Relaxed structures from a DFT study of the reaction Mg(C5H5)2(g) + NH2* → NH(MgC5H5)* + C5H6(g) (exchange with a surface group; the two bonds swap partners) at a surface In atom on otherwise clean InN(10-10)

They can include metastable forms and reference structures, such as a clean host or a free molecule. Learned potentials proposed many of the starting structures, and made any amorphous part.

A slab (H19In48N49), relaxed in r2SCAN+rVV10 with the first 48 atoms held:
116
Lattice="14.1508 0 0 0 11.4112 0 0 0 27.5" pbc="T T F"
H 0 5.147 6
H 3.538 5.147 6
H 7.075 5.147 6
H 10.613 5.147 6
H 0 10.852 6
H 3.538 10.852 6
H 7.075 10.852 6
H 10.613 10.852 6
H 0 2.487 6.701
H 3.538 2.487 6.701
H 7.075 2.487 6.701
H 10.613 2.487 6.701
H 0 8.193 6.701
H 3.538 8.193 6.701
H 7.075 8.193 6.701
H 10.613 8.193 6.701
In 0 0 7.658
In 3.538 0 7.658
In 7.075 0 7.658
In 10.613 0 7.658
N 0 2.165 7.658
N 3.538 2.165 7.658
N 7.075 2.165 7.658
N 10.613 2.165 7.658
In 0 5.706 7.658
In 3.538 5.706 7.658
In 7.075 5.706 7.658
In 10.613 5.706 7.658
N 0 7.87 7.658
N 3.538 7.87 7.658
N 7.075 7.87 7.658
N 10.613 7.87 7.658
In 1.769 2.853 8.68
In 5.307 2.853 8.68
In 8.844 2.853 8.68
In 12.382 2.853 8.68
N 1.769 5.018 8.68
N 5.307 5.018 8.68
N 8.844 5.018 8.68
N 12.382 5.018 8.68
In 1.769 8.558 8.68
In 5.307 8.558 8.68
In 8.844 8.558 8.68
In 12.382 8.558 8.68
N 1.769 10.723 8.68
N 5.307 10.723 8.68
N 8.844 10.723 8.68
N 12.382 10.723 8.68
N 1.749 2.126 10.679
N 5.322 2.127 10.68
N 8.827 2.148 10.727
N 12.405 2.145 10.73
In 8.846 5.646 10.74
In 12.388 5.642 10.748
In 1.75 5.653 10.73
In 5.318 5.668 10.717
N 1.757 7.829 10.699
N 5.322 7.839 10.7
N 8.841 7.83 10.707
N 12.383 7.828 10.704
In 1.758 11.365 10.731
In 5.307 11.366 10.73
In 8.847 11.375 10.737
In 12.389 11.372 10.742
In 3.533 2.856 11.635
In 10.619 2.843 11.711
N 3.551 5.016 11.731
In 3.535 8.53 11.675
In 10.616 8.55 11.695
In 7.08 8.566 11.697
In 14.146 8.552 11.704
N 3.535 10.669 11.719
In 0.041 2.833 11.774
In 7.037 2.828 11.753
N 0.005 4.989 11.784
N 7.062 4.989 11.774
N 10.608 5 11.78
N 0 10.71 11.787
N 7.077 10.72 11.777
N 10.614 10.707 11.768
N 3.525 2.112 13.587
N 10.616 2.125 13.805
In 3.467 5.651 13.803
In 7.106 5.66 13.837
N 0.007 7.798 13.783
N 3.553 7.809 13.771
N 7.055 7.818 13.793
N 10.609 7.819 13.783
In 3.512 11.396 13.788
N 0.089 2.141 13.886
N 7.003 2.16 13.874
In 0.035 5.626 13.913
In 10.621 5.66 13.899
In 0.013 11.395 13.912
In 7.078 11.405 13.889
In 10.62 11.377 13.886
In 1.773 8.704 14.529
In 8.84 8.713 14.534
In 12.393 8.7 14.533
In 5.292 8.769 14.508
In 8.831 2.995 14.565
In 12.419 2.987 14.569
In 5.146 2.77 14.794
In 1.933 2.913 14.806
N 5.292 4.932 14.759
N 8.833 5.025 14.845
N 12.386 5.013 14.834
N 1.795 10.722 14.826
N 8.841 10.733 14.826
N 12.387 10.72 14.83
N 5.278 10.784 14.804
N 1.796 4.994 14.853
H 5.264 5.264 15.725
N 3.585 2.488 16.373
H 3.574 1.529 16.719
H 3.589 3.091 17.191

A slab (C10H29In48MgN49), relaxed in r2SCAN+rVV10 with the first 48 atoms held:
137
Lattice="14.1508 0 0 0 11.4112 0 0 0 27.5" pbc="T T F"
H 0 5.147 6
H 3.538 5.147 6
H 7.075 5.147 6
H 10.613 5.147 6
H 0 10.852 6
H 3.538 10.852 6
H 7.075 10.852 6
H 10.613 10.852 6
H 0 2.487 6.701
H 3.538 2.487 6.701
H 7.075 2.487 6.701
H 10.613 2.487 6.701
H 0 8.193 6.701
H 3.538 8.193 6.701
H 7.075 8.193 6.701
H 10.613 8.193 6.701
In 0 0 7.658
In 3.538 0 7.658
In 7.075 0 7.658
In 10.613 0 7.658
N 0 2.165 7.658
N 3.538 2.165 7.658
N 7.075 2.165 7.658
N 10.613 2.165 7.658
In 0 5.706 7.658
In 3.538 5.706 7.658
In 7.075 5.706 7.658
In 10.613 5.706 7.658
N 0 7.87 7.658
N 3.538 7.87 7.658
N 7.075 7.87 7.658
N 10.613 7.87 7.658
In 1.769 2.853 8.68
In 5.307 2.853 8.68
In 8.844 2.853 8.68
In 12.382 2.853 8.68
N 1.769 5.018 8.68
N 5.307 5.018 8.68
N 8.844 5.018 8.68
N 12.382 5.018 8.68
In 1.769 8.558 8.68
In 5.307 8.558 8.68
In 8.844 8.558 8.68
In 12.382 8.558 8.68
N 1.769 10.723 8.68
N 5.307 10.723 8.68
N 8.844 10.723 8.68
N 12.382 10.723 8.68
N 1.76 2.127 10.691
N 5.296 2.137 10.701
N 8.815 2.145 10.719
N 12.371 2.133 10.699
In 1.761 5.659 10.718
In 5.318 5.674 10.714
In 8.865 5.66 10.73
N 1.771 7.829 10.696
N 5.308 7.848 10.708
N 8.838 7.842 10.713
N 12.398 7.833 10.715
In 1.758 11.36 10.73
In 5.307 11.372 10.728
In 8.843 11.372 10.738
In 12.379 11.359 10.734
In 12.4 5.655 10.752
In 0.003 2.849 11.69
In 3.523 2.813 11.721
In 7.034 2.831 11.743
In 10.601 2.847 11.691
N 3.547 4.973 11.706
N 7.081 4.991 11.739
In 0.027 8.519 11.745
In 10.622 8.548 11.699
In 3.524 8.57 11.7
In 7.066 8.585 11.706
N 3.538 10.715 11.738
N 14.143 10.671 11.738
N 0.026 5.009 11.814
N 10.626 5.004 11.79
N 7.073 10.737 11.779
N 10.609 10.704 11.767
N 14.103 2.098 13.716
In 3.482 5.69 13.713
N 3.505 7.827 13.741
N 3.522 2.124 13.762
N 10.579 2.122 13.778
In 7.184 5.716 13.773
N 0.058 7.793 13.843
N 10.617 7.823 13.794
N 7.071 7.858 13.797
In 0.003 11.342 13.83
In 3.532 11.364 13.845
N 6.984 2.167 13.861
In 0.073 5.628 13.944
In 10.656 5.667 13.914
In 7.041 11.396 13.903
In 10.616 11.374 13.881
In 8.81 2.996 14.549
In 12.366 2.982 14.518
In 8.851 8.743 14.543
In 12.413 8.687 14.544
N 5.338 5.077 14.629
In 5.256 8.671 14.599
In 1.718 2.728 14.719
In 5.202 2.916 14.803
N 8.86 5.026 14.839
In 1.808 8.679 14.762
N 5.287 10.712 14.83
N 12.388 10.712 14.811
N 1.762 10.755 14.795
N 8.834 10.762 14.825
N 1.882 4.882 14.863
N 12.429 4.999 14.871
H 5.331 5.415 15.594
H 0.166 1.612 16.42
Mg 2.666 4.711 16.722
N 4.329 3.326 16.766
H 3.832 9.773 16.8
C 0.929 2.17 16.959
C 3.524 8.774 17.088
H 3.999 2.485 17.24
H 14.093 4.177 17.224
C 2.171 8.328 17.209
H 1.316 8.991 17.3
H 5.069 3.678 17.372
C 4.369 7.722 17.444
H 5.448 7.768 17.529
H 2.214 0.481 17.632
C 0.693 3.466 17.552
C 2.209 7.01 17.743
C 1.869 1.491 17.804
C 3.555 6.63 17.874
H 1.34 6.467 18.096
H 3.927 5.768 18.424
C 1.531 3.578 18.665
C 2.24 2.346 18.822
H 1.558 4.412 19.357
H 2.963 2.139 19.6

A slab (C10H29In48MgN49), relaxed in r2SCAN+rVV10 with the first 48 atoms held:
137
Lattice="14.1508 0 0 0 11.4112 0 0 0 27.5" pbc="T T F"
H 0 5.147 6
H 3.538 5.147 6
H 7.075 5.147 6
H 10.613 5.147 6
H 0 10.852 6
H 3.538 10.852 6
H 7.075 10.852 6
H 10.613 10.852 6
H 0 2.487 6.701
H 3.538 2.487 6.701
H 7.075 2.487 6.701
H 10.613 2.487 6.701
H 0 8.193 6.701
H 3.538 8.193 6.701
H 7.075 8.193 6.701
H 10.613 8.193 6.701
In 0 0 7.658
In 3.538 0 7.658
In 7.075 0 7.658
In 10.613 0 7.658
N 0 2.165 7.658
N 3.538 2.165 7.658
N 7.075 2.165 7.658
N 10.613 2.165 7.658
In 0 5.706 7.658
In 3.538 5.706 7.658
In 7.075 5.706 7.658
In 10.613 5.706 7.658
N 0 7.87 7.658
N 3.538 7.87 7.658
N 7.075 7.87 7.658
N 10.613 7.87 7.658
In 1.769 2.853 8.68
In 5.307 2.853 8.68
In 8.844 2.853 8.68
In 12.382 2.853 8.68
N 1.769 5.018 8.68
N 5.307 5.018 8.68
N 8.844 5.018 8.68
N 12.382 5.018 8.68
In 1.769 8.558 8.68
In 5.307 8.558 8.68
In 8.844 8.558 8.68
In 12.382 8.558 8.68
N 1.769 10.723 8.68
N 5.307 10.723 8.68
N 8.844 10.723 8.68
N 12.382 10.723 8.68
N 1.76 2.127 10.691
N 5.297 2.137 10.701
N 8.816 2.144 10.719
N 12.372 2.134 10.699
In 1.761 5.66 10.718
In 5.319 5.675 10.713
In 8.866 5.66 10.73
N 1.772 7.829 10.696
N 5.308 7.848 10.707
N 8.837 7.843 10.714
N 12.398 7.833 10.715
In 1.758 11.361 10.73
In 5.307 11.372 10.728
In 8.843 11.372 10.738
In 12.38 11.359 10.734
In 12.401 5.656 10.752
In 0.004 2.849 11.69
In 3.523 2.813 11.72
In 7.035 2.832 11.742
In 10.602 2.847 11.69
N 3.548 4.973 11.705
N 7.081 4.992 11.739
In 0.028 8.519 11.744
In 10.621 8.548 11.699
In 3.525 8.571 11.7
In 7.065 8.585 11.709
N 3.538 10.715 11.738
N 14.144 10.672 11.74
N 0.026 5.009 11.814
N 10.626 5.004 11.79
N 7.074 10.736 11.778
N 10.61 10.704 11.768
N 14.103 2.099 13.717
In 3.483 5.691 13.711
N 3.505 7.828 13.739
N 3.522 2.123 13.761
N 10.58 2.122 13.778
In 7.184 5.717 13.773
N 0.058 7.793 13.845
N 10.616 7.823 13.794
N 7.069 7.859 13.799
In 0.003 11.343 13.833
In 3.534 11.363 13.845
N 6.987 2.166 13.858
In 0.075 5.629 13.945
In 10.656 5.667 13.914
In 7.041 11.394 13.901
In 10.617 11.374 13.882
In 8.81 2.997 14.548
In 12.366 2.985 14.518
In 8.85 8.743 14.543
In 12.413 8.686 14.544
N 5.337 5.075 14.627
In 5.254 8.667 14.61
In 1.718 2.728 14.719
In 5.204 2.914 14.798
N 8.859 5.026 14.84
In 1.809 8.681 14.759
N 5.289 10.712 14.828
N 12.388 10.711 14.811
N 1.763 10.757 14.797
N 8.834 10.763 14.825
N 1.885 4.883 14.863
N 12.43 5.002 14.871
H 5.333 5.414 15.591
H 0.15 1.659 16.433
Mg 2.686 4.708 16.714
N 4.34 3.319 16.765
H 3.843 9.802 16.794
C 0.934 2.193 16.965
C 3.559 8.794 17.075
H 4.008 2.477 17.236
C 2.217 8.321 17.209
H 14.139 4.213 17.273
H 1.351 8.966 17.317
H 5.084 3.664 17.369
C 4.43 7.755 17.405
H 5.508 7.827 17.491
H 2.189 0.467 17.599
C 0.731 3.484 17.581
C 2.291 6.999 17.732
C 1.867 1.481 17.791
C 3.645 6.643 17.837
H 1.437 6.44 18.101
H 4.044 5.779 18.365
C 1.58 3.561 18.687
C 2.266 2.312 18.819
H 1.635 4.384 19.39
H 2.991 2.078 19.586

A slab (C5H23In48MgN49), relaxed in r2SCAN+rVV10 with the first 48 atoms held:
126
Lattice="14.1508 0 0 0 11.4112 0 0 0 27.5" pbc="T T F"
H 0 5.147 6
H 3.538 5.147 6
H 7.075 5.147 6
H 10.613 5.147 6
H 0 10.852 6
H 3.538 10.852 6
H 7.075 10.852 6
H 10.613 10.852 6
H 0 2.487 6.701
H 3.538 2.487 6.701
H 7.075 2.487 6.701
H 10.613 2.487 6.701
H 0 8.193 6.701
H 3.538 8.193 6.701
H 7.075 8.193 6.701
H 10.613 8.193 6.701
In 0 0 7.658
In 3.538 0 7.658
In 7.075 0 7.658
In 10.613 0 7.658
N 0 2.165 7.658
N 3.538 2.165 7.658
N 7.075 2.165 7.658
N 10.613 2.165 7.658
In 0 5.706 7.658
In 3.538 5.706 7.658
In 7.075 5.706 7.658
In 10.613 5.706 7.658
N 0 7.87 7.658
N 3.538 7.87 7.658
N 7.075 7.87 7.658
N 10.613 7.87 7.658
In 1.769 2.853 8.68
In 5.307 2.853 8.68
In 8.844 2.853 8.68
In 12.382 2.853 8.68
N 1.769 5.018 8.68
N 5.307 5.018 8.68
N 8.844 5.018 8.68
N 12.382 5.018 8.68
In 1.769 8.558 8.68
In 5.307 8.558 8.68
In 8.844 8.558 8.68
In 12.382 8.558 8.68
N 1.769 10.723 8.68
N 5.307 10.723 8.68
N 8.844 10.723 8.68
N 12.382 10.723 8.68
N 1.744 2.126 10.678
N 5.329 2.125 10.674
N 12.395 2.147 10.728
N 8.813 2.153 10.737
In 8.851 5.645 10.74
In 1.745 5.657 10.72
In 5.328 5.671 10.711
N 1.756 7.829 10.697
N 5.324 7.841 10.702
N 8.842 7.831 10.707
N 12.386 7.827 10.706
In 1.758 11.364 10.731
In 5.309 11.367 10.73
In 8.842 11.379 10.739
In 12.383 11.372 10.739
In 12.394 5.642 10.753
In 3.54 2.832 11.632
In 10.608 2.845 11.714
N 3.547 4.996 11.697
In 0 8.547 11.713
In 3.533 8.546 11.665
In 10.617 8.548 11.698
In 7.083 8.577 11.698
N 3.536 10.679 11.72
In 0.033 2.833 11.763
In 7.021 2.822 11.786
N 0.017 4.993 11.807
N 7.066 4.983 11.767
N 10.616 5.002 11.785
N 7.075 10.732 11.788
N 10.611 10.706 11.766
N 14.147 10.704 11.775
N 3.555 2.097 13.58
In 3.489 5.663 13.722
N 3.54 7.81 13.742
N 10.597 2.129 13.81
In 7.127 5.662 13.823
N 0.017 7.796 13.797
N 7.072 7.817 13.783
N 10.611 7.816 13.788
In 3.531 11.385 13.808
In 7.053 0.009 13.911
N 0.063 2.13 13.863
N 6.94 2.181 13.928
In 0.047 5.63 13.929
In 10.631 5.655 13.908
In 0.007 11.376 13.894
In 10.613 11.379 13.883
In 5.295 8.726 14.506
In 8.842 8.722 14.539
In 12.393 8.695 14.541
In 8.8 2.982 14.582
In 12.401 2.977 14.571
In 1.786 8.695 14.562
N 5.294 4.994 14.728
In 1.916 2.787 14.776
N 1.835 4.957 14.845
N 8.844 5.015 14.84
N 12.405 5.004 14.845
N 1.788 10.721 14.805
N 5.278 10.736 14.814
N 8.833 10.743 14.817
N 12.381 10.717 14.818
In 5.07 2.824 14.908
H 5.294 5.36 15.684
N 3.431 2.987 16.383
Mg 2.702 4.915 16.708
H 3.459 2.286 17.122
H 4.349 7.695 17.072
H 1.67 8.003 17.166
C 3.648 7.036 17.57
C 2.243 7.196 17.611
C 3.992 5.946 18.406
C 1.711 6.197 18.459
H 4.99 5.587 18.608
H 0.669 6.071 18.712
C 2.794 5.432 18.961
H 2.721 4.61 19.657
